Relaxed structures: R-3m Ba3P2O8(0001) on R-3c Al2O3(0001)

3 cells of Ba3P2O8(0001) on 4 of Al2O3(0001), with [10-10] along [1-210]; the film is strained by −1.6% and −1.6% in the plane and +1.5% along its normal. The learned potential PET-MAD placed the film on the substrate, for up to three pairs of terminations. DFT then relaxed up to 6 Å on each side of the interface, with the rest of the substrate held and the rest of the film rigid, and the same atoms of each slab alone.

The strained slab of R-3m Ba3P2O8(0001) alone (27 Ba, 72 O and 18 P atoms), relaxed in r2SCAN+rVV10:
117
Lattice="9.4981 0 0 -4.7491 8.2256 0 0 0 33.6" pbc="T T F"
Ba 7.123 1.375 7.204
Ba 2.374 4.117 7.204
Ba -2.375 6.859 7.204
O 4.679 0.124 7.629
O 2.512 1.375 7.632
O 4.679 2.626 7.63
O -0.07 2.866 7.628
O -2.237 4.117 7.631
O -0.07 5.368 7.631
O 4.679 5.608 7.629
O 2.512 6.859 7.631
O 4.679 8.11 7.63
P 3.957 1.375 8.177
P -0.792 4.117 8.176
P 3.957 6.859 8.176
Ba 0.789 1.377 9.71
O 3.96 1.374 9.718
O -0.79 4.114 9.718
Ba 5.539 4.118 9.71
Ba 0.79 6.86 9.71
O 3.958 6.858 9.718
O 7.125 1.374 9.769
O 2.375 4.116 9.769
O -2.374 6.858 9.769
P 7.123 1.375 11.31
P 2.374 4.117 11.31
P -2.375 6.859 11.31
O 6.396 0.119 11.839
O 8.574 1.375 11.84
O 6.397 2.633 11.838
O 1.647 2.861 11.839
O 3.825 4.117 11.84
O 1.648 5.375 11.838
O -3.102 5.602 11.839
O -0.924 6.859 11.839
O -3.101 8.117 11.838
Ba 3.957 1.376 12.385
Ba -0.792 4.118 12.385
Ba 3.957 6.86 12.385
Ba 0.789 1.375 14.142
Ba 5.539 4.117 14.142
Ba 0.789 6.858 14.142
O 7.838 0.112 14.691
O 5.671 1.387 14.69
O 7.857 2.627 14.69
O 3.089 2.854 14.691
O 0.921 4.129 14.69
O 3.108 5.369 14.69
O -1.66 5.596 14.691
O -3.828 6.871 14.69
O -1.641 8.111 14.69
P 7.122 1.376 15.227
P 2.373 4.118 15.227
P -2.376 6.859 15.227
O 0.789 1.379 16.834
Ba 3.956 1.375 16.797
O 7.122 1.377 16.761
Ba -0.793 4.117 16.797
O 2.373 4.119 16.761
O 5.538 4.121 16.834
O -2.376 6.86 16.761
O 0.789 6.862 16.834
Ba 3.956 6.859 16.797
P 0.789 1.377 18.368
P 5.539 4.119 18.368
P 0.79 6.861 18.368
O 0.053 0.126 18.904
O 2.242 1.364 18.904
O 0.074 2.64 18.906
O 4.803 2.868 18.904
O 6.991 4.106 18.904
O 4.823 5.382 18.906
O 0.053 5.61 18.904
O 2.242 6.848 18.904
O 0.074 8.124 18.906
Ba 7.123 1.376 19.454
Ba 2.374 4.118 19.454
Ba -2.375 6.86 19.454
Ba 3.956 1.375 21.211
Ba -0.794 4.117 21.211
Ba 3.956 6.858 21.211
O 1.506 0.112 21.76
O -0.662 1.387 21.759
O 1.525 2.627 21.758
O 6.255 2.854 21.76
O 4.088 4.129 21.759
O 6.274 5.369 21.758
O 1.506 5.596 21.76
O -0.662 6.871 21.759
O 1.525 8.111 21.758
P 0.79 1.376 22.289
P 5.539 4.118 22.289
P 0.79 6.86 22.289
O 0.789 1.379 23.828
O 5.538 4.12 23.828
O 0.789 6.862 23.828
O 3.95 1.381 23.866
Ba 7.125 1.373 23.886
O -0.799 4.123 23.866
Ba 2.376 4.115 23.886
Ba -2.374 6.857 23.886
O 3.95 6.865 23.866
P 3.955 1.376 25.407
P -0.794 4.118 25.407
P 3.955 6.86 25.407
O 3.23 0.128 25.952
O 5.4 1.369 25.951
O 3.24 2.629 25.958
O -1.519 2.87 25.952
O 0.65 4.111 25.951
O -1.509 5.371 25.958
O 3.23 5.612 25.952
O 5.4 6.853 25.951
O 3.24 8.113 25.958
Ba 0.79 1.375 26.404
Ba 5.539 4.117 26.404
Ba 0.79 6.859 26.404
